Relaxed structures: Mn3Rh on amorphous Al2O3

The learned potential PET-MAD made the oxide and the electrode by melting and quenching. DFT then relaxed the atoms toward forces of 0.1 eV/Å.

A periodic stack of oxide and electrode (Al58Mn74O87Rh24), relaxed in r2SCAN:
243
Lattice="10.5 0 0 0 10.5 0 0 0 26.6662" pbc="T T T"
O 4.427 5.05 0.013
O 5.059 2.142 0.117
O 0.147 7.082 0.138
Al 6.255 8.374 0.183
O 6.358 10.084 0.324
O 7.283 3.807 0.363
Al 5.586 3.813 0.536
O 0.848 1.419 0.649
O 7.973 7.877 0.636
Al 1.038 3.18 0.919
Al 2.906 5.061 0.952
Al 6.16 1.051 1.133
O 4.811 7.953 1.062
O 0.976 9.302 1.157
Al 8.365 3.296 1.604
O 2.653 3.45 1.748
O 7.849 1.524 1.787
O 10.12 3.669 1.881
O 2.119 6.339 1.881
Al 0.748 7.58 1.869
Al 1.26 0.317 2.02
O 5.259 3.86 2.33
Al 8.153 7.518 2.365
O 5.171 1.228 2.642
O 9.695 6.695 2.602
O 6.616 6.693 2.666
Al 5.026 7.524 2.701
O 2.733 0.815 2.805
Al 3.877 2.603 2.755
Al 8.601 0.371 2.923
O 8.038 4.404 2.952
O 10.384 0.423 3.096
Al 6.382 4.982 3.188
O 8.084 9.147 3.16
Al 9.776 4.973 3.413
Al 4.159 0.062 3.51
O 4.19 6.194 3.503
O 1.383 7.953 3.648
Al 2.353 6.365 3.677
O 4.829 8.943 3.756
O 0.95 5.221 4.093
O 8.488 1.038 4.543
O 3.412 2.957 4.482
Al 10.375 0.546 4.902
O 6.213 5.096 4.915
Al 8.129 8.801 4.998
O 4.265 0.374 5.239
O 8.055 7.124 5.156
Al 0.764 8.549 5.229
O 9.223 4.585 5.255
O 9.72 9.428 5.335
O 0.364 2.16 5.364
Al 4.565 5.864 5.401
O 2.784 6.228 5.436
O 1.535 10.155 5.497
Al 1.935 2.911 5.568
Al 5.162 9.159 5.622
Al 7.755 5.538 5.74
O 6.85 9.828 5.736
Al 7.413 1.055 5.92
Al 1.171 5.737 5.883
Al 4.45 2.655 5.992
O 5.146 7.409 6.053
O 6.131 2.256 6.201
O 0.475 7.248 6.344
Al 2.906 0.126 6.538
Al 9.903 3.354 6.455
O 4.369 4.378 6.509
O 1.142 4.141 6.556
O 2.918 1.955 6.753
O 8.518 2.189 6.857
O 4.077 9.357 7.073
O 7.582 4.813 7.379
Al 6.978 3.062 7.689
Mn 4.324 7.609 7.875
Mn 4.497 4.923 8.275
Rh 0.316 7.821 8.475
Mn 2.454 1.562 8.784
Mn 9.091 1.884 8.8
Mn 9.018 4.727 8.808
Rh 0.766 3.484 8.953
Rh 2.506 6.321 8.973
Mn 4.059 9.822 8.974
Mn 6.761 5.218 9.207
Mn 5.625 7.102 9.24
Mn 1.346 9.792 9.171
Mn 8.666 9.932 9.205
Rh 6.539 1.006 9.303
Rh 8.339 7.316 9.427
Mn 3.138 3.929 9.524
Mn 5.455 3.385 9.707
Mn 6.522 9.106 9.691
Mn 0.311 1.071 9.938
Mn 0.029 5.903 9.979
Mn 7.88 2.978 10.147
Mn 4.108 1.734 10.157
Mn 3.436 8.198 10.217
Mn 9.947 9.085 10.579
Mn 2.59 0.021 10.672
Mn 4.452 5.745 10.7
Mn 1.367 7.713 10.823
Mn 8.55 0.876 11.042
Mn 1.8 5.023 11.006
Mn 8.551 5.073 10.972
Mn 5.019 10.343 10.996
Mn 1.94 2.389 11.08
Mn 10.245 3.578 11.06
Mn 6.913 6.581 11.435
Mn 6.289 4.311 11.551
Mn 7.422 9.379 11.634
Mn 6.421 1.802 11.691
Mn 3.925 3.8 11.745
Mn 9.075 7.328 11.775
Rh 5.166 8.016 11.809
Mn 0.767 10.206 11.983
Mn 8.247 3.116 12.494
Mn 10.465 5.768 12.507
Rh 10.35 1.721 12.618
Rh 2.96 6.503 12.645
Rh 4.103 1.445 12.713
Rh 3.015 9.382 12.746
Mn 0.804 7.972 13.046
Mn 9.391 9.236 12.963
Rh 1.338 3.801 13.059
Mn 5.364 5.859 13.18
Mn 5.803 10.06 13.155
Mn 7.717 5.238 13.274
Rh 8 0.767 13.506
Mn 5.72 3.313 13.464
Mn 7.255 7.709 13.736
Rh 1.995 1.483 14.078
Rh 3.553 4.174 14.203
Mn 9.375 6.94 14.231
Mn 4.841 8.228 14.238
Rh 9.786 4.344 14.544
Mn 0.812 9.941 14.547
Mn 5.917 1.305 14.621
Mn 1.413 5.853 14.623
Mn 2.419 8.067 14.697
Mn 7.606 3.021 14.885
Mn 3.857 10.348 14.945
Mn 8.938 9.543 15.026
Mn 5.924 4.816 15.145
Mn 3.9 6.321 15.132
Rh 10.032 1.775 15.23
Mn 6.574 9.483 15.344
Mn 3.916 2.153 15.493
Mn 7.897 5.644 15.621
Mn 1.566 3.469 15.746
Mn 0.196 7.815 15.651
Mn 6.003 7.247 15.886
Rh 7.806 0.967 16.385
Mn 1.569 1.068 16.411
Mn 3.975 8.384 16.538
Mn 5.978 2.989 16.585
Mn 0.32 5.356 16.6
Rh 8.286 7.886 16.574
Mn 5.433 0.806 16.742
Mn 8.506 3.622 16.731
Mn 2.154 6.685 16.741
Mn 1.833 9.174 16.703
Mn 10.22 9.972 16.708
Mn 3.977 4.768 16.778
Mn 3.442 0.05 17.143
Rh 6.45 5.143 17.559
Rh 3.234 2.506 17.67
Rh 0.099 2.895 17.651
Rh 6.06 9.017 17.669
Mn 2.013 4.663 17.821
Mn 4.418 6.737 17.791
Rh 8.998 5.729 17.984
Rh 0.15 7.81 18.033
Al 7.845 3.591 19.418
O 9.271 2.595 19.568
O 4.206 7.25 19.616
O 2.058 4.721 19.743
O 5.84 9.835 19.715
Al 2.689 6.356 19.899
O 1.286 7.407 19.926
O 6.451 2.439 20.251
O 1.21 1.905 20.36
Al 4.604 8.812 20.399
O 3.035 9.791 20.384
Al 9.198 6.297 20.492
Al 6.666 0.633 20.566
O 3.565 2.385 20.56
Al 1.441 8.976 20.591
O 0.14 10.124 20.576
Al 9.972 1.438 20.694
Al 2.027 3.381 20.794
O 8.035 4.9 20.764
O 8.36 0.433 20.888
Al 2.589 0.913 20.917
O 8.635 7.874 20.921
Al 5.044 3.109 21.105
O 5.242 4.864 21.333
Al 9.158 9.426 21.341
O 2.913 6.283 21.735
O 10.271 5.998 21.983
Al 6.895 4.788 22.068
O 4.926 8.238 22.07
O 5.934 0.387 22.177
Al 4.654 6.372 22.336
O 1.381 8.505 22.322
O 10.144 2.108 22.434
Al 1.36 6.758 22.44
O 2.057 0.623 22.597
O 2.064 3.532 22.585
O 7.237 3.232 22.831
O 4.811 2.815 22.879
O 6.545 6.251 22.958
O 9.62 9.689 23.056
Al 6.179 1.702 23.41
Al 5.363 9.538 23.45
Al 0.904 9.876 23.42
Al 1.303 2.05 23.451
Al 8.819 2.686 23.461
Al 3.525 3.748 23.651
Al 9.834 5.668 23.712
O 4.136 5.453 23.939
O 7.08 9.044 24.027
O 0.997 6.174 24.113
O 7.877 1.298 24.167
O 9.465 4.096 24.22
Al 7.176 7.276 24.196
Al 8.502 10.162 24.344
O 5.11 0.628 24.441
O 0.561 0.919 24.601
O 8.867 6.952 24.619
O 4.355 8.475 24.576
O 2.892 2.536 24.785
O 1.36 9.044 24.945
Al 4.466 6.464 25.432
Al 3.935 1.291 25.575
O 6.161 7.01 25.612
Al 2.988 8.829 25.592
Al 1.304 6.232 25.814
O 9.438 9.667 25.793
O 2.857 7.034 26.017
Al 9.294 7.932 26.121
Al 0.787 10.425 26.086
O 2.946 10.49 26.234
O 1.514 4.613 26.534

A periodic stack of oxide and electrode (Al58Mn74O87Rh24), relaxed in r2SCAN:
243
Lattice="10.5 0 0 0 10.5 0 0 0 26.9743" pbc="T T T"
O 7.966 10.118 0.134
O 7.201 2.28 0.405
O 5.694 8.106 0.398
O 5.085 0.57 0.478
Al 2.087 6.096 0.487
Al 9.227 5.722 0.582
Al 3.884 1.916 0.748
Al 4.476 9.419 0.651
Al 6.819 0.692 0.902
Al 9.706 10.203 0.897
O 0.443 5.561 0.986
O 8.272 7.041 1.035
O 1.084 10.324 0.965
O 2.209 7.773 1.125
O 8.624 4.139 1.201
O 9.704 1.417 1.43
Al 6.499 3.768 1.45
O 4.74 3.237 1.646
Al 6.739 7.16 1.729
Al 1.061 1.372 1.894
O 5.97 5.547 1.982
O 2.797 1.819 2.144
O 2.625 5.241 2.126
O 3.89 9.564 2.309
O 9.312 9.493 2.434
Al 9.105 2.777 2.484
O 0.514 3.097 2.521
Al 0.926 4.817 2.594
O 6.604 10.498 2.558
Al 4.33 5.405 2.683
Al 2.857 8.159 2.718
O 7.294 2.913 2.913
O 4.203 7.101 3.234
O 6.896 8.012 3.323
Al 3.718 2.804 3.374
Al 5.008 10.362 3.49
O 0.919 0.65 3.589
Al 0.152 9.563 3.592
Al 7.888 9.609 3.579
O 1.503 8.414 3.821
O 4.892 1.568 3.956
O 0.011 5.321 3.961
O 4.509 4.33 4.075
Al 6.592 2.101 4.312
O 9.489 2.321 4.317
Al 0.774 2.233 4.429
Al 5.472 7.681 4.398
O 2.255 3.251 4.463
O 9.316 9.278 4.735
O 7.544 0.67 4.847
O 5.002 9.272 4.808
O 2.466 6.305 5.423
O 5.831 6.379 5.518
Al 1.569 7.758 5.533
O 6.487 3.262 5.638
Al 10.028 5.556 5.611
Al 8.992 1.281 5.725
Al 2.298 4.604 5.699
Al 5.23 4.611 5.745
O 10.426 7.245 6.008
O 0.73 1.723 6.199
O 8.404 5.321 6.299
Al 9.415 8.681 6.381
O 1.553 9.31 6.419
O 0.662 4.408 6.5
O 3.716 4.189 6.68
O 7.839 8.054 6.835
O 8.89 2.628 6.935
Al 7.052 6.468 6.907
O 9.572 10.446 6.891
Al 7.599 3.817 6.967
Al 0.919 0.26 7.271
O 6.198 4.897 7.391
Al 0.121 2.98 7.517
Rh 2.514 8.656 8.336
Mn 3.531 4.369 8.54
Rh 5.809 9.004 8.578
Mn 8.381 8.064 8.707
Rh 1.502 5.843 8.881
Mn 9.241 10.363 8.85
Rh 6.968 0.928 8.984
Mn 5.224 5.118 8.996
Mn 4.29 7.06 9.001
Mn 0.188 8.024 9.074
Rh 9.231 5.836 9.351
Rh 0.465 1.628 9.575
Mn 8.556 3.129 9.727
Mn 4.569 0.546 9.788
Mn 2.116 10.475 9.774
Rh 3.224 2.543 9.941
Mn 6.8 7.045 9.873
Mn 5.927 2.804 9.97
Mn 7.571 9.429 10.212
Mn 7.158 4.711 10.263
Mn 0.455 4.07 10.419
Mn 2.528 7.332 10.44
Mn 4.174 9.001 10.355
Mn 9.952 9.182 10.661
Mn 8.743 0.976 10.773
Mn 0.324 6.612 11.116
Mn 4.801 6.596 11.058
Rh 2.689 5.052 11.159
Mn 4.934 4.221 11.329
Mn 6.276 0.587 11.362
Mn 1.616 8.926 11.392
Mn 8.658 7.412 11.452
Mn 9.173 4.866 11.583
Mn 3.036 0.27 11.729
Mn 1.72 2.527 11.801
Mn 9.788 2.654 11.779
Mn 7.314 2.849 11.758
Rh 6.179 8.542 11.963
Mn 0.46 0.481 12.097
Mn 4.512 1.96 12.136
Rh 6.732 5.826 12.409
Mn 3.754 8.178 12.459
Rh 8.471 9.996 12.697
Mn 0.92 4.582 12.786
Mn 1.825 6.857 13.009
Mn 10.385 8.395 13.059
Mn 3.291 3.721 13.162
Mn 5.749 3.683 13.427
Mn 4.199 5.843 13.411
Mn 9.85 6.174 13.371
Mn 6.575 1.437 13.507
Mn 2.065 9.467 13.611
Rh 4.698 10.2 13.622
Mn 7.992 7.573 13.672
Mn 2.503 1.3 13.767
Rh 8.488 4.006 13.886
Rh 0.133 2.456 14.005
Mn 5.505 7.645 14.108
Mn 0.163 0.056 14.308
Mn 6.995 9.412 14.628
Mn 4.407 2.08 14.697
Mn 3.145 8.014 14.802
Rh 8.489 1.112 14.934
Mn 2.458 5.542 14.869
Mn 6.487 5.502 14.866
Mn 2.122 3.318 15.021
Mn 9.194 9.066 15.121
Mn 0.091 4.646 15.177
Rh 0.707 7.238 15.298
Mn 6.778 3.098 15.401
Mn 4.484 4.272 15.416
Mn 8.787 6.403 15.454
Mn 5.99 0.757 15.691
Mn 3.301 0.127 15.798
Mn 1.275 1.37 15.972
Mn 4.533 6.572 16.045
Mn 5.139 9.032 16.029
Mn 1.362 9.527 15.958
Mn 6.832 7.388 16.081
Mn 9.632 2.734 16.443
Mn 3.301 2.342 16.884
Rh 7.962 4.658 16.886
Mn 9.193 8.056 16.891
Rh 9.912 0.14 17.138
Mn 7.591 1.689 17.136
Mn 5.551 2.701 17.083
Mn 1.37 3.795 17.119
Mn 3.268 8.36 17.052
Rh 7.317 9.692 17.147
Mn 10.421 5.653 17.177
Mn 5.558 5.075 17.295
Rh 2.433 6.046 17.341
Rh 4.788 0.27 17.767
Rh 0.906 8.156 17.892
Rh 2.109 0.222 17.967
Mn 0.457 2.272 18.102
Mn 3.804 4.234 18.073
Rh 5.481 7.777 18.055
O 9.201 5.593 18.699
Al 9.953 4.323 19.708
Al 9.943 7.015 19.654
O 3.878 3.889 19.925
O 0.167 2.694 19.959
O 0.61 8.355 19.964
O 0.399 5.648 20.456
O 2.618 1.089 20.578
O 8.641 7.822 20.594
O 8.792 0.58 20.72
O 6.494 5.952 20.715
Al 2.799 2.786 20.827
Al 4.962 5.009 20.792
O 8.643 3.792 20.9
Al 9.398 2.115 21.122
O 3.651 6.152 21.338
Al 9.009 9.491 21.295
Al 1.86 5.665 21.442
Al 1.349 8.709 21.463
O 3.032 9.194 21.623
Al 7.41 4.741 21.704
Al 7.211 7.396 21.685
O 5.895 3.857 21.945
O 1.946 3.975 21.865
Al 3.539 0.484 21.978
O 5.565 8.082 22.113
Al 3.859 7.714 22.193
O 5.311 0.494 22.258
O 0.068 9.585 22.298
O 3.719 2.43 22.391
O 1.451 7.142 22.36
O 7.74 9.072 22.468
O 9.605 2.193 22.903
O 7.85 6.056 22.861
Al 6.151 9.616 22.916
Al 5.422 2.457 23.067
Al 2.857 3.666 23.516
O 3.208 0.373 23.825
O 10.289 5.119 23.841
O 6.862 1.889 23.871
O 2.489 5.389 23.941
O 3.421 7.919 23.916
Al 0.962 6.475 24.043
Al 10.4 9.415 24.046
Al 10.351 3.369 24.07
Al 8.479 1.479 24.175
O 10.071 7.65 24.207
O 1.488 2.685 24.251
O 4.5 3.578 24.403
Al 8.797 6.315 24.405
O 5.584 9.266 24.644
O 8.938 10.285 24.585
Al 3.794 9.462 24.659
Al 2.088 1.161 25
O 5.142 6.358 25.042
Al 3.317 6.51 25.055
O 1.162 10.101 25.079
O 7.709 7.662 25.213
O 9.167 2.716 25.292
Al 6.027 7.754 25.596
Al 4.962 4.677 25.732
O 1.682 7.053 25.73
O 8.789 5.278 25.882
Al 8.568 9.025 25.896
O 3.31 9.257 26.323
O 2.829 1.796 26.394
Al 8.079 3.595 26.438
O 3.453 5.368 26.515
O 6.406 4.36 26.59
O 10.109 8.825 26.69
Al 1.456 8.954 26.739
